Relaxed surfaces of Ga2TiO5 (P21/c)

Miller indices refer to the conventional cell with roughly a = 5.2 Å, b = 9.9 Å, c = 7.3 Å, beta = 110.6°. A slab's termination, or an adsorbate's site, needn't be the most stable one. Unless it was free, the lattice is the bulk crystal's, which may come from another functional.

A (10-4) slab (48 Ga, 120 O and 24 Ti atoms), relaxed in r2SCAN:
192
Lattice="9.9311 0 0 0 19.5143 0 0 0 23.8535" pbc="T T F"
O 2.414 9.29 6.901
O 2.568 19.047 6.901
O 3.652 6.782 7.096
O 0.808 6.885 7.122
O 1.331 16.539 7.096
O 4.175 16.643 7.122
O 5.836 7.636 7.165
O 8.602 8.091 7.223
O 9.078 17.393 7.165
O 6.311 17.848 7.223
O 5.308 0.649 7.314
O 1.094 4.207 7.293
O 4.246 4.388 7.292
O 9.605 10.407 7.314
O 3.889 13.964 7.293
O 0.737 14.145 7.292
O 9.391 0.324 7.438
Ga 2.265 5.654 7.434
Ga 4.119 8.616 7.409
Ti 0.737 8.85 7.357
O 5.522 10.081 7.438
Ga 2.718 15.411 7.434
Ga 0.863 18.373 7.409
Ti 4.245 18.607 7.357
O 7.363 5.298 7.532
Ti 5.381 5.813 7.505
O 7.55 15.055 7.532
Ti 9.532 15.57 7.505
Ga 8.968 6.326 7.568
Ga 7.045 8.967 7.576
Ga 5.946 16.084 7.568
Ga 7.868 18.725 7.576
Ti 5.486 1.234 9.025
O 8.839 3.002 8.975
Ti 0.715 3.815 8.99
Ti 9.428 10.991 9.025
O 6.075 12.76 8.975
Ti 4.267 13.572 8.99
O 7.416 0.221 9.145
Ga 9.289 1.21 9.097
O 6.031 2.995 9.082
Ga 4.16 3.858 9.146
Ga 7.461 4.194 9.103
O 9.451 5.478 9.148
O 7.498 9.978 9.145
Ga 5.625 10.968 9.097
O 8.883 12.752 9.082
Ga 0.822 13.616 9.146
Ga 7.453 13.951 9.103
O 5.463 15.235 9.148
O 1.137 1.98 9.18
O 3.752 2.001 9.224
O 2.476 4.969 9.237
O 3.811 8.993 9.247
O 0.945 9.153 9.165
O 3.846 11.738 9.18
O 1.23 11.758 9.224
O 2.507 14.726 9.237
O 1.171 18.75 9.247
O 4.037 18.91 9.165
O 5.325 5.623 9.284
O 9.589 15.38 9.284
Ga 2.451 0.684 9.433
Ga 2.532 10.441 9.433
O 7.445 5.028 10.804
O 8.862 7.764 10.773
O 6.128 7.902 10.809
Ga 7.571 9.109 10.847
O 7.469 14.785 10.804
O 6.052 17.521 10.773
O 8.785 17.659 10.809
Ga 7.343 18.867 10.847
O 5.533 0.571 10.887
O 9.406 0.601 10.902
O 9.38 10.328 10.887
O 5.508 10.358 10.902
O 0.806 4.357 11.023
Ti 9.43 6.023 11.005
Ga 5.744 6.092 11.048
O 4.177 14.114 11.023
Ti 5.484 15.78 11.005
Ga 9.169 15.849 11.048
O 4.041 4.184 11.06
Ga 2.534 5.53 11.118
Ti 4.339 8.633 11.067
Ga 0.681 8.708 11.072
O 0.941 13.941 11.06
Ga 2.449 15.287 11.118
Ti 0.643 18.39 11.067
Ga 4.302 18.465 11.072
O 1.196 6.883 11.171
O 2.468 9.709 11.229
O 3.786 16.64 11.171
O 2.514 19.466 11.229
O 3.891 6.877 11.277
O 1.091 16.635 11.277
O 8.857 2.904 12.537
O 6.057 12.661 12.537
O 7.434 0.073 12.585
O 6.162 2.899 12.644
O 7.48 9.83 12.585
O 8.752 12.656 12.644
Ga 5.646 1.074 12.742
Ti 9.305 1.149 12.748
Ga 7.499 4.251 12.697
Ga 9.267 10.831 12.742
Ti 5.609 10.906 12.748
Ga 7.414 14.008 12.697
Ga 0.779 3.69 12.767
Ti 4.464 3.758 12.81
O 5.771 5.425 12.791
O 9.007 5.598 12.755
Ga 4.204 13.447 12.767
Ti 0.518 13.515 12.81
O 9.142 15.182 12.791
O 5.907 15.355 12.755
O 0.568 9.211 12.928
O 4.44 9.18 12.913
O 0.542 18.937 12.913
O 4.415 18.968 12.928
Ga 2.605 0.672 12.968
O 1.163 1.88 13.005
O 3.896 2.017 13.042
O 2.479 4.753 13.01
Ga 2.377 10.429 12.968
O 3.82 11.637 13.005
O 1.086 11.775 13.042
O 2.503 14.51 13.01
Ga 7.416 9.098 14.382
Ga 7.497 18.855 14.382
O 0.359 4.159 14.531
O 4.623 13.916 14.531
O 5.911 0.628 14.649
O 8.777 0.788 14.568
O 7.441 4.813 14.577
O 6.102 7.801 14.635
O 8.718 7.78 14.591
O 9.002 10.386 14.649
O 6.137 10.546 14.568
O 7.472 14.57 14.577
O 6.196 17.537 14.591
O 8.811 17.558 14.635
O 4.485 4.303 14.667
Ga 2.495 5.588 14.711
Ga 9.126 5.923 14.669
O 1.065 6.787 14.733
Ga 4.323 8.571 14.718
O 2.45 9.56 14.67
O 0.497 14.061 14.667
Ga 2.487 15.345 14.711
Ga 5.788 15.68 14.669
O 3.917 16.544 14.733
Ga 0.659 18.328 14.718
O 2.532 19.318 14.67
Ti 5.681 5.966 14.825
O 3.873 6.779 14.84
Ti 0.52 8.548 14.789
Ti 9.233 15.724 14.825
O 1.109 16.536 14.84
Ti 4.462 18.305 14.789
Ga 2.079 0.814 16.239
Ga 4.002 3.455 16.246
Ga 2.903 10.571 16.239
Ga 0.98 13.212 16.246
Ti 0.416 3.969 16.309
O 2.398 4.484 16.283
Ti 4.567 13.726 16.309
O 2.585 14.241 16.283
Ga 9.085 1.166 16.406
Ga 7.23 4.127 16.381
O 4.426 9.457 16.377
Ga 5.829 10.923 16.406
Ga 7.683 13.884 16.381
O 0.557 19.215 16.377
Ti 5.703 0.932 16.457
O 9.211 5.393 16.522
O 6.059 5.574 16.522
O 0.343 9.132 16.501
Ti 9.211 10.689 16.457
O 5.702 15.15 16.522
O 8.854 15.332 16.522
O 4.64 18.889 16.501
O 3.637 1.69 16.591
O 1.346 11.447 16.591
O 0.87 2.145 16.65
O 5.773 2.896 16.693
O 8.617 2.999 16.719
O 4.112 11.902 16.65
O 9.14 12.653 16.693
O 6.296 12.756 16.719
O 7.38 0.491 16.914
O 7.534 10.249 16.914

A (001) slab (16 Ga, 40 O and 8 Ti atoms), relaxed in r2SCAN:
64
Lattice="5.2086 0 0 0 9.9311 0 0 0 27.0992" pbc="T T F"
O 2.757 7.383 7.309
O 2.141 0.715 7.507
O 1.911 4.28 7.464
Ga 3.203 9.081 7.935
Ga 2.919 2.544 7.994
Ti 3.189 5.709 7.991
O 4.147 3.933 8.091
O 4.455 1.442 8.235
O 4.995 8.883 8.397
O 5.031 6.112 8.497
Ti 0.656 0.643 8.809
Ga 0.581 4.317 8.784
Ga 0.855 7.471 9.16
O 1.562 2.502 9.345
O 2.309 6.016 9.546
O 2.128 8.948 9.493
O 0.425 0.529 10.737
O 0.466 4.439 10.732
O 0.898 7.463 11.095
Ga 1.634 2.552 11.222
Ga 1.948 5.71 11.391
Ti 1.968 9.276 11.42
O 2.765 1.117 11.586
O 2.866 3.891 11.624
O 3.642 6.146 12.142
O 3.624 8.821 12.065
Ga 4.475 0.686 12.237
Ti 4.484 4.441 12.244
O 0.255 2.492 12.531
Ga 4.875 7.502 12.587
O 0.834 5.712 12.958
O 0.881 9.14 12.973
O 4.328 0.791 14.126
O 4.374 4.219 14.141
Ga 0.333 2.429 14.513
O 4.954 7.439 14.568
Ti 0.725 5.49 14.855
Ga 0.733 9.245 14.862
O 1.585 1.11 15.034
O 1.567 3.785 14.957
O 2.343 6.04 15.475
O 2.443 8.814 15.513
Ti 3.241 0.655 15.679
Ga 3.261 4.222 15.708
Ga 3.575 7.38 15.877
O 4.311 2.469 16.004
O 4.743 5.492 16.368
O 4.784 9.402 16.362
O 3.081 0.983 17.606
O 2.9 3.915 17.553
O 3.646 7.43 17.754
Ga 4.354 2.46 17.939
Ga 4.628 5.614 18.316
Ti 4.552 9.288 18.29
O 0.177 3.819 18.602
O 0.213 1.048 18.703
O 0.754 8.489 18.864
O 1.062 5.998 19.008
Ti 2.02 4.222 19.108
Ga 2.29 7.387 19.105
Ga 2.006 0.85 19.164
O 3.297 5.651 19.636
O 3.068 9.216 19.592
O 2.452 2.549 19.791

A (130) slab (32 Ga, 80 O and 16 Ti atoms), relaxed in r2SCAN with the first 56 atoms held:
128
Lattice="7.3101 0 0 -1.836 17.687 0 0 0 25.4113" pbc="T T F"
O 0.917 9.837 10.625
O 4.56 9.914 10.649
O 0.911 17.603 10.876
O 4.554 17.604 10.909
Ga 0.908 11.705 10.967
Ga 4.563 11.758 11.047
O 0.917 5.949 11.078
O 4.56 5.919 11.065
Ti 2.733 17.062 11.094
Ti 0.91 8.104 11.172
Ga -0.925 17.175 11.177
Ga 4.568 8.139 11.307
Ga 6.391 5.511 11.365
Ti 2.739 5.546 11.5
Ga 2.738 14.163 11.495
Ga 6.396 1.892 11.625
O 2.733 7.701 11.594
O 6.399 7.732 11.607
Ti -0.92 14.275 11.578
Ga 2.741 1.946 11.704
O 0.902 13.734 11.796
O 4.569 13.733 11.763
O 6.399 3.736 12.023
O 2.732 3.813 12.047
O 0.913 1.322 12.072
O 4.568 1.32 12.069
O 2.726 15.914 12.502
O -0.917 15.907 12.583
O 0.905 11.393 12.829
O 4.572 11.387 12.909
O 0.911 8.291 13.339
O 4.567 8.293 13.342
O 6.403 5.8 13.364
O 2.736 5.877 13.388
O -0.914 13.566 13.615
O 2.73 13.567 13.648
Ga 6.394 7.668 13.707
O 2.735 1.882 13.804
O 6.402 1.912 13.818
Ga 2.739 7.721 13.786
Ti 0.909 13.025 13.833
Ti 6.396 4.067 13.911
Ga 4.561 13.138 13.916
Ga 2.744 4.102 14.046
Ga 4.566 1.474 14.104
Ti 0.914 1.509 14.24
Ga 0.913 10.126 14.234
O 0.908 3.664 14.333
O 4.575 3.695 14.347
Ti 4.565 10.238 14.317
Ga 2.735 15.542 14.364
Ga -0.92 15.596 14.444
O -0.922 9.697 14.536
O 2.744 9.696 14.502
O 2.738 17.386 14.763
O -0.929 17.463 14.786
O 6.37 1.867 7.33
O 2.784 1.806 7.44
O -0.9 14.005 7.712
O 2.709 13.701 7.854
O 4.459 16.254 7.855
O 0.984 16.324 7.965
O 0.932 4.167 8.083
O 4.546 4.16 8.131
O -0.96 9.726 8.195
O 2.733 10.092 8.176
Ga 2.712 15.61 8.244
Ti 6.398 3.321 8.322
Ga -0.898 15.746 8.281
Ga 2.735 3.441 8.407
Ga 6.368 0.387 8.48
Ti 2.753 12.133 8.549
Ti 2.766 0.593 8.706
Ga 0.881 9.632 8.683
Ga -0.92 12.535 8.66
Ti 4.633 9.574 8.767
O 0.815 11.707 8.784
O 4.64 11.738 8.763
O -0.962 17.68 8.917
Ga 0.917 5.836 9.046
O 4.6 0.171 9.131
Ga 4.558 5.834 9.087
O 4.489 7.776 9.11
O 0.96 7.759 9.197
O 2.729 5.416 9.418
O 6.4 5.462 9.37
O 6.437 2.421 9.818
O 2.668 2.256 9.858
O 2.741 15.386 10.105
O -0.918 15.356 10.174
O 2.733 12.298 10.534
O -0.92 12.346 10.618
O 0.909 14.954 14.793
O 4.565 15.003 14.877
O 0.906 11.945 15.237
O 4.558 11.915 15.306
O 2.698 7.192 15.593
O 6.467 7.357 15.553
O 2.734 4.151 16.041
O 6.406 4.197 15.993
O 0.865 1.854 16.214
O 4.646 1.837 16.302
Ga 4.577 3.779 16.325
O 4.535 9.442 16.28
Ga 0.908 3.777 16.366
O 0.951 9.62 16.494
Ti 4.502 0.039 16.644
O -0.827 15.593 16.627
O 2.659 15.562 16.649
Ti 6.369 9.02 16.705
Ga -0.892 17.668 16.729
Ga 0.909 14.765 16.751
Ga 2.767 9.226 16.931
Ti 4.546 15.168 16.863
Ga 6.399 6.172 17.004
Ti 2.737 6.292 17.089
Ga 0.887 11.554 17.13
Ga 4.587 11.69 17.168
O 4.566 17.208 17.236
O 0.949 17.575 17.217
O 0.892 5.446 17.328
O 4.589 5.453 17.28
O -0.995 10.976 17.447
O 2.84 11.046 17.556
O 4.59 13.6 17.557
O 0.889 13.295 17.699
O 6.351 7.807 17.971
O 2.765 7.747 18.082

A (120) slab (24 Ga, 60 O and 12 Ti atoms), relaxed in r2SCAN:
96
Lattice="7.3101 0 0 3.6493 13.9223 0 0 0 25.3153" pbc="T T F"
O 8.222 12.448 7.184
O 4.576 12.475 7.166
Ga 10.057 12.277 7.642
Ti 6.389 12.168 7.681
O 8.228 4.681 7.897
O 4.546 4.61 8.037
O 6.361 10.475 8.136
O 6.391 7.02 8.237
O 2.742 7.051 8.226
Ti 8.224 6.296 8.631
Ga 4.561 6.438 8.649
O 10.108 10.68 8.666
Ga 6.392 8.812 8.913
Ga 2.743 8.83 8.959
O 0.945 1.558 9.135
O 4.544 1.63 9.236
Ga 0.929 3.495 9.313
O 4.565 8.411 9.395
O 8.225 8.48 9.374
O 6.384 13.043 9.391
O 10.045 13.158 9.411
Ti 4.55 3.698 9.524
Ga 2.751 1.061 9.68
Ga 6.389 1.133 9.703
O 6.456 3.236 9.954
O 2.682 3.314 10.002
O 4.578 5.546 10.283
O 8.235 5.642 10.271
Ti 10.032 11.596 10.437
Ga 6.398 11.686 10.726
O 6.366 9.558 10.795
O 8.233 11.271 10.79
O 2.756 9.457 10.919
O 4.549 11.323 10.963
Ga 8.192 9.159 11.233
Ti 4.573 9.156 11.372
O 2.751 1.132 11.537
O 6.415 1.195 11.566
O 4.578 3.501 11.787
O 8.207 3.607 12.019
Ti 6.406 3.038 12.099
Ga 2.728 3.106 12.054
Ga 4.542 5.619 12.114
Ga 8.262 5.581 12.153
O 4.62 7.53 12.227
O 8.162 7.492 12.2
O 9.986 12.136 12.524
O 6.455 12.183 12.584
O 6.329 5.159 12.731
O 2.798 5.205 12.792
O 4.622 9.849 13.115
O 8.164 9.811 13.088
Ti 2.729 0.381 13.216
Ga 8.242 11.722 13.202
Ga 4.522 11.761 13.162
Ga 6.407 0.313 13.262
O 4.577 13.734 13.296
O 8.206 13.84 13.528
O 2.72 2.224 13.749
O 6.384 2.287 13.778
Ti 8.211 8.185 13.943
Ga 4.592 8.183 14.082
O 8.235 6.018 14.352
O 2.718 7.884 14.396
O 4.551 6.07 14.525
O 6.418 7.783 14.521
Ga 6.386 5.655 14.589
Ti 2.752 5.745 14.878
O 4.549 11.699 15.044
O 8.206 11.795 15.032
O 6.453 0.105 15.313
O 2.678 0.183 15.361
Ga 2.746 2.286 15.612
Ga 6.384 2.358 15.635
Ti 8.234 13.643 15.791
O 2.739 4.183 15.905
O 6.4 4.299 15.924
O 4.56 8.862 15.941
O 8.219 8.931 15.921
Ga 4.545 13.846 16.002
O 4.59 1.789 16.079
O 0.88 1.861 16.18
Ga 2.731 8.511 16.356
Ga 6.393 8.529 16.403
O 2.676 6.661 16.649
Ga 8.223 10.904 16.666
Ti 4.56 11.046 16.685
O 2.733 10.291 17.089
O 6.393 10.321 17.078
O 6.423 6.866 17.179
O 8.238 12.732 17.278
O 4.557 12.66 17.418
Ti 6.395 5.173 17.634
Ga 2.727 5.064 17.674
O 4.562 4.893 18.131
O 8.208 4.867 18.15
